Relaxed surfaces of RbSbF6 (R-3)

Miller indices refer to the conventional cell with roughly a = 7.5 Å, c = 7.6 Å. A slab's termination, or an adsorbate's site, needn't be the most stable one. Unless it was free, the lattice is the bulk crystal's, which may come from another functional.

A (14-50) slab (48 F, 8 Rb and 8 Sb atoms), relaxed in r2SCAN+rVV10 with the first 32 atoms held:
64
Lattice="7.5439 0 0 2.5146 11.466 0 0 0 28.5436" pbc="T T F"
F 4.893 3.281 12.011
F 2.651 1.756 12.082
Sb 3.772 9.828 12.144
Rb 7.544 9.828 12.144
F 2.651 11.354 12.073
F 2.378 6.434 12.206
F 4.893 8.302 12.215
F 7.68 4.909 12.277
F 4.893 10.652 13.43
F 7.68 7.259 13.491
F 2.651 9.127 13.501
F 7.408 2.339 13.624
F 2.378 4.207 13.634
Sb 1.257 5.733 13.563
Rb 5.029 5.733 13.563
F 5.165 0.814 13.695
F 2.378 6.557 14.848
F 5.165 3.164 14.91
F 7.68 5.032 14.919
Rb 2.515 1.638 14.981
Sb 6.287 1.638 14.981
F 7.408 9.71 15.043
F 7.408 0.112 15.052
F 5.165 8.185 15.114
F 5.165 0.937 16.338
F 7.408 2.462 16.267
F 5.165 10.535 16.329
Rb 2.515 9.009 16.4
Sb 6.287 9.009 16.4
F 2.651 4.09 16.532
F 4.893 5.615 16.461
F 7.408 7.483 16.471
F 5.246 5.747 8.014
F 7.558 7.224 7.972
F 5.269 8.071 9.237
Sb 6.382 6.546 9.287
F 2.622 1.677 9.445
F 4.933 3.111 9.383
F 7.504 5.011 9.379
Rb 2.635 6.561 9.375
F 2.687 4.002 10.639
F 7.502 7.383 10.584
Sb 3.78 2.443 10.717
F 5.276 5.841 10.664
F 4.892 0.903 10.805
Rb 7.551 2.491 10.76
F 4.881 10.536 10.8
F 2.632 9.015 10.857
F 2.652 6.468 17.739
F 5.178 8.301 17.743
F 7.427 9.822 17.686
Sb 3.764 4.928 17.827
Rb 7.536 4.88 17.783
F 2.268 1.53 17.88
F 4.857 3.369 17.905
F 2.557 11.454 17.96
F 4.922 5.694 19.099
Rb 4.909 0.81 19.169
F 7.584 2.36 19.164
F 2.611 4.26 19.161
Sb 1.161 0.825 19.257
F 4.79 10.766 19.307
F 2.298 1.624 20.529
F 7.529 0.147 20.571

A (3-2-12) slab (30 F, 5 Rb and 5 Sb atoms), relaxed in r2SCAN+rVV10:
40
Lattice="6.6389 0 0 0.924 8.9775 0 0 0 27.9158" pbc="T T F"
F 6.076 7.896 7.934
F 4.671 0.824 9.783
Sb 6.156 7.989 9.801
F 1.328 8.537 9.776
Rb 5.691 3.521 9.918
F 6.793 6.18 9.883
F 4.385 7.336 9.947
F 1.822 2.308 9.997
F 6.267 8.041 11.707
F 3.757 2.802 11.815
F 2.554 0.446 11.895
Sb 1.945 2.234 11.878
F 1.365 4.044 11.883
Rb 2.371 6.796 11.902
F 6.77 1.69 11.955
F 5.099 5.311 12.069
F 2.066 2.232 13.77
F 7.049 5.949 13.855
F 4.617 7.147 13.93
Rb 4.791 0.874 13.958
F 5.889 3.578 13.986
Sb 5.253 5.362 13.958
F 3.457 4.776 14.061
F 1.801 8.493 14.146
F 5.406 5.413 15.847
F 2.812 0.057 15.961
F 0.389 1.301 16.021
Rb 1.496 3.929 16.014
F 2.502 6.68 16.033
Sb 1.922 8.491 16.038
F 6.749 7.923 16.101
F 4.239 2.684 16.209
F 2.045 8.417 17.919
F 6.12 3.389 17.969
F 3.713 4.545 18.033
Rb 4.814 7.204 17.998
F 4.91 0.923 18.133
F 2.539 2.187 18.139
Sb 4.35 2.736 18.115
F 4.43 2.828 19.981

A (10-11) slab (36 F, 6 Rb and 6 Sb atoms), relaxed in r2SCAN+rVV10:
48
Lattice="6.6389 0 0 0 7.5063 0 0 0 30.6735" pbc="T T F"
Rb 0.008 0.035 8.311
F 6.074 2.698 8.755
F 2.772 6.547 8.855
F 5.55 5.247 9.314
F 2.241 1.487 9.492
F 1.271 4.224 9.993
F 4.694 0.468 10.109
Sb 6.116 3.752 10.34
Sb 2.888 0.012 10.48
F 4.332 3.299 10.726
F 1.09 7.043 10.869
F 0.103 2.257 11.337
F 3.526 6.023 11.44
F 6.217 4.803 11.92
F 3.007 1.041 12.061
Rb 2.352 3.761 12.795
Rb 5.744 7.503 12.944
F 5.104 2.701 13.731
F 1.834 6.46 13.797
F 4.602 5.239 14.309
F 1.337 1.486 14.371
F 0.386 4.195 14.917
F 3.768 0.44 14.996
Sb 5.222 3.751 15.303
Sb 1.964 0.002 15.371
F 3.418 3.313 15.678
F 0.162 7.064 15.756
F 5.85 2.267 16.302
F 2.584 6.02 16.364
F 2.082 1.052 16.942
F 5.352 4.799 16.877
Rb 1.442 3.756 17.729
Rb 4.834 7.499 17.878
F 4.179 2.712 18.612
F 0.97 6.457 18.754
F 3.66 5.237 19.234
F 0.444 1.496 19.337
F 6.097 4.216 19.804
F 2.854 0.454 19.948
Sb 4.298 3.741 20.194
Sb 1.071 0.002 20.334
F 2.492 3.286 20.565
F 5.915 7.036 20.68
F 4.945 2.266 21.182
F 1.637 6.012 21.36
F 4.414 4.712 21.819
F 1.113 1.056 21.919
Rb 0.54 3.718 22.362
